Relaxed structures: Zn0.1875Mg0.8125Te/Zn0.1875Mg0.8125Se0.25Te0.75 on Zn0.1875Mg0.8125Se0.25Te0.75(001)

Each layer is strained to the substrate's lattice, and an alloy is one quasirandom cell.

Bulk Zn0.1875Mg0.8125Te, strained in its (001) plane (13 Mg, 16 Te and 3 Zn atoms), relaxed in r2SCAN+rVV10:
32
Lattice="8.8501 0 0 0 8.8501 0 0 0 13.1022" pbc="T T T"
Mg 4.396 4.421 0.826
Mg 8.825 4.418 0.832
Zn 0.033 8.845 0.835
Mg 4.45 8.848 0.777
Te 2.167 -0.001 2.402
Te 6.732 8.828 2.39
Te 2.183 4.424 2.495
Te 6.619 4.403 2.484
Mg 2.157 2.188 4.129
Mg 6.664 2.163 4.108
Mg 6.668 6.639 4.109
Mg 2.158 6.664 4.13
Te 4.421 2.214 5.717
Te 4.423 6.672 5.717
Te 8.835 2.204 5.869
Te 8.837 6.63 5.87
Mg 4.424 0.024 7.394
Zn 0 4.418 7.373
Mg 4.443 4.447 7.363
Zn 0.004 8.842 7.358
Te 2.129 0.018 8.942
Te 2.14 4.444 8.94
Te 6.724 8.846 8.937
Te 6.729 4.424 8.965
Mg 2.16 2.235 10.617
Mg 6.694 2.188 10.626
Mg 2.164 6.664 10.62
Mg 6.701 6.66 10.632
Te 4.425 2.221 12.224
Te 4.429 6.621 12.226
Te 0.007 2.133 12.362
Te 0.013 6.707 12.366

Bulk Zn0.1875Mg0.8125Se0.25Te0.75, strained in its (001) plane (13 Mg, 4 Se, 12 Te and 3 Zn atoms), relaxed in r2SCAN+rVV10:
32
Lattice="8.8501 0 0 0 8.8501 0 0 0 12.4888" pbc="T T T"
Mg 4.452 4.308 0.743
Mg 8.847 4.287 0.703
Zn 0.062 0.069 0.819
Mg 4.312 0.137 0.818
Se 2.118 0.067 2.239
Te 6.714 0 2.304
Te 2.197 4.363 2.337
Te 6.68 4.449 2.403
Mg 2.165 6.778 3.709
Zn 6.695 6.688 3.843
Mg 2.043 2.071 3.883
Mg 6.779 2.185 4.016
Te 4.474 6.664 5.303
Te 4.383 2.215 5.377
Te 8.814 6.718 5.44
Se 0.023 2.117 5.51
Mg 8.831 4.299 6.933
Mg 4.452 0.007 6.989
Zn 8.847 0.071 6.956
Mg 4.429 4.449 7.003
Te 2.14 0.074 8.517
Te 6.733 0.068 8.549
Te 2.18 4.372 8.619
Te 6.659 4.357 8.664
Mg 2.183 6.682 10.11
Mg 6.668 6.685 10.165
Mg 2.189 2.19 10.348
Mg 6.666 2.155 10.395
Se 4.418 2.188 11.739
Se 0.017 2.093 11.813
Te 0.026 6.721 11.821
Te 4.408 6.677 11.754

A superlattice of the two layers (39 Mg, 6 Se, 42 Te and 9 Zn atoms), relaxed in r2SCAN:
96
Lattice="8.8501 0 0 0 8.8501 0 0 0 38.3864" pbc="T T T"
Mg 0.012 4.326 0.693
Zn 8.842 0.051 0.767
Mg 4.414 4.465 0.793
Mg 4.44 8.826 0.863
Te 2.107 0.001 2.378
Te 6.748 0.015 2.399
Te 2.173 4.436 2.418
Te 6.676 4.424 2.398
Mg 2.159 2.21 4.066
Mg 6.688 2.223 4.079
Mg 6.71 6.639 4.061
Mg 2.138 6.651 4.073
Te 4.427 6.645 5.632
Te 4.42 2.214 5.655
Te 0.002 2.217 5.832
Te 8.846 6.636 5.844
Zn 8.849 0.004 7.335
Zn 0.001 4.423 7.342
Mg 4.425 4.436 7.308
Mg 4.423 8.847 7.301
Te 2.146 0 8.893
Te 6.7 0 8.89
Te 2.141 4.426 8.909
Te 6.71 4.426 8.907
Mg 2.162 2.204 10.575
Mg 6.686 2.202 10.572
Mg 2.162 6.647 10.576
Mg 6.688 6.648 10.573
Te 4.427 2.23 12.176
Te 4.427 6.615 12.176
Te 8.847 2.151 12.314
Te 8.848 6.698 12.314
Mg 4.426 8.849 13.811
Zn 0.002 0 13.876
Mg 4.434 4.421 13.882
Mg 8.837 4.425 13.915
Te 2.16 0.003 15.425
Te 6.692 8.845 15.424
Te 2.216 4.419 15.548
Te 6.631 4.425 15.586
Mg 2.208 6.675 17.148
Mg 6.658 2.148 17.174
Mg 2.195 2.172 17.165
Mg 6.649 6.697 17.185
Te 4.423 2.175 18.814
Te 0.022 6.736 18.844
Te 4.411 6.676 18.823
Te 0.005 2.109 18.873
Mg 4.445 4.423 20.44
Mg 8.844 4.44 20.388
Mg 4.297 0.006 20.538
Zn 0.057 8.831 20.474
Se 2.098 0.015 21.941
Te 2.187 4.396 22.037
Te 6.718 8.804 21.992
Te 6.677 4.479 22.098
Mg 2.045 2.059 23.548
Mg 2.164 6.775 23.465
Zn 6.688 6.685 23.582
Mg 6.783 2.176 23.664
Te 4.387 2.195 25.046
Te 4.469 6.657 25.047
Se 0.021 2.117 25.175
Te 8.81 6.714 25.173
Mg 0 4.281 26.624
Mg 4.439 0.015 26.706
Zn 8.843 0.09 26.653
Mg 4.428 4.409 26.7
Te 2.13 0.067 28.233
Te 6.726 0.073 28.252
Te 6.666 4.346 28.347
Te 2.186 4.352 28.325
Mg 2.183 6.663 29.819
Mg 6.677 6.672 29.844
Mg 2.19 2.175 30.063
Mg 6.66 2.159 30.088
Se 4.418 2.184 31.445
Se 0.009 2.115 31.513
Te 0.02 6.721 31.522
Te 4.416 6.673 31.45
Mg 4.44 4.305 32.932
Mg 8.846 4.299 32.91
Zn 0.056 0.083 32.997
Mg 4.311 0.131 33.015
Se 2.118 0.08 34.427
Te 6.709 0.015 34.496
Te 2.197 4.356 34.547
Te 6.666 4.44 34.602
Mg 2.179 6.793 35.888
Zn 6.683 6.693 36.022
Mg 2.054 2.059 36.105
Mg 6.777 2.182 36.23
Te 4.467 6.683 37.497
Te 4.384 2.185 37.622
Te 8.82 6.733 37.597
Se 0.026 2.112 37.719
